Relaxed crystal structures

Rb3CrSe4 (Fmm2), relaxed in r2SCAN:
{"group": "Fmm2", "cell": {"a": 10.359, "b": 12.838, "c": 8.352}, "sites": [["Rb", "4a", 0, 0, 0], ["Rb", "8b", 0.25, 0.25, 0.0839], ["Cr", "4a", 0, 0, 0.4968], ["Se", "8c", 0, 0.1491, 0.3464], ["Se", "8d", 0.1754, 0, 0.6565]]}

Rb4CrTe3 (Cmcm), relaxed in r2SCAN:
{"group": "Cmcm", "cell": {"a": 10.073, "b": 17.1, "c": 9.69}, "sites": [["Rb", "4a", 0, 0, 0], ["Rb", "4b", 0, 0.5, 0], ["Rb", "8d", 0.25, 0.25, 0], ["Cr", "4c", 0, 0.3391, 0.25], ["Te", "4c", 0, 0.1832, 0.25], ["Te", "8g", 0.2349, 0.4099, 0.25]]}

Rb4CrSe3 (Cc), relaxed in r2SCAN:
{"group": "Cc", "cell": {"a": 9.057, "b": 14.509, "c": 9.41, "beta": 79.06}, "sites": [["Rb", "4a", 0, 0.9902, 0], ["Rb", "4a", 0.886, 0.566, 0.0815], ["Rb", "4a", 0.2073, 0.3372, -0.0896], ["Rb", "4a", 0.8059, 0.2146, 0.9148], ["Cr", "4a", -0.0468, 0.3406, 0.2316], ["Se", "4a", 0.0631, 0.1864, 0.2134], ["Se", "4a", 0.1462, 0.4572, 0.25], ["Se", "4a", 0.6898, 0.3621, 0.2151]]}

Rb2CrSnTe4 (I222), relaxed in r2SCAN:
{"group": "I222", "cell": {"a": 9.096, "b": 8.695, "c": 7.467}, "sites": [["Cr", "2a", 0, 0, 0], ["Sn", "2c", 0, 0, 0.5], ["Rb", "2b", 0.5, 0, 0], ["Rb", "2d", 0, 0.5, 0], ["Te", "8k", 0.1696, 0.1556, 0.2486]]}

Rb2CrSiTe4 (I222), relaxed in r2SCAN:
{"group": "I222", "cell": {"a": 9.018, "b": 8.634, "c": 7.227}, "sites": [["Cr", "2a", 0, 0, 0], ["Si", "2c", 0, 0, 0.5], ["Rb", "2b", 0.5, 0, 0], ["Rb", "2d", 0, 0.5, 0], ["Te", "8k", 0.1604, 0.1494, 0.2727]]}

Cd3CrTe4 (I-42m), relaxed in r2SCAN:
{"group": "I-42m", "cell": {"a": 6.439, "c": 13.144}, "sites": [["Cr", "2a", 0, 0, 0], ["Cd", "2b", 0, 0, 0.5], ["Cd", "4d", 0, 0.5, 0.25], ["Te", "8i", 0.2413, 0.2413, 0.1217]]}

Rb2BaCrSe4 (Fmm2), relaxed in r2SCAN:
{"group": "Fmm2", "cell": {"a": 10.379, "b": 12.997, "c": 7.942}, "sites": [["Ba", "4a", 0, 0, 0], ["Rb", "8b", 0.25, 0.25, 0.0709], ["Cr", "4a", 0, 0, 0.4874], ["Se", "8c", 0, 0.1515, 0.3246], ["Se", "8d", 0.1789, 0, 0.662]]}

Rb3CrS4 (Fmm2), relaxed in r2SCAN:
{"group": "Fmm2", "cell": {"a": 9.936, "b": 12.361, "c": 8.11}, "sites": [["Rb", "4a", 0, 0, 0], ["Rb", "8b", 0.25, 0.25, 0.0934], ["Cr", "4a", 0, 0, 0.4961], ["S", "8c", 0, 0.1466, 0.3523], ["S", "8d", 0.1717, 0, 0.6499]]}

Rb2NaCrS4 (Fddd), relaxed in r2SCAN:
{"group": "Fddd", "origin": 1, "cell": {"a": 6.504, "b": 13.213, "c": 22.712}, "sites": [["Cr", "8a", 0, 0, 0], ["Na", "8b", 0.5, 0.5, 0.5], ["Rb", "16g", 0, 0, 0.1805], ["S", "32h", 0.8164, 0.0955, 0.0542]]}

Rb3CrS4 (Cmc21), relaxed in r2SCAN:
{"group": "Cmc2_1", "cell": {"a": 10.754, "b": 11.847, "c": 7.832}, "sites": [["Cr", "4a", 0, 0.2379, 0], ["Rb", "4a", 0, 0.3194, 0.4952], ["Rb", "8b", 0.2097, 0.9524, 1.0009], ["S", "8b", 0.1624, 0.2159, 0.151], ["S", "4a", 0, 0.4044, 0.8956], ["S", "4a", 0, 0.1148, 0.8011]]}

Rb3CrS4 (P-421c), relaxed in r2SCAN:
{"group": "P-42_1c", "cell": {"a": 7.792, "c": 8.242}, "sites": [["Cr", "2b", 0, 0, 0.5], ["Rb", "2a", 0, 0, 0], ["Rb", "4d", 0, 0.5, 0.3953], ["S", "8e", 0.3137, 0.3738, 0.1469]]}

Rb3CrS4 (Ccc2), relaxed in r2SCAN:
{"group": "Ccc2", "cell": {"a": 10.971, "b": 11.1, "c": 8.225}, "sites": [["Cr", "4c", 0.25, 0.75, 0], ["Rb", "4c", 0.25, 0.75, 0.4999], ["Rb", "4a", 0, 0, 0.3981], ["Rb", "4b", 0, 0.5, 0.6061], ["S", "8d", 0.093, 0.7802, 0.1471], ["S", "8d", 0.2792, 0.9049, 0.8524]]}
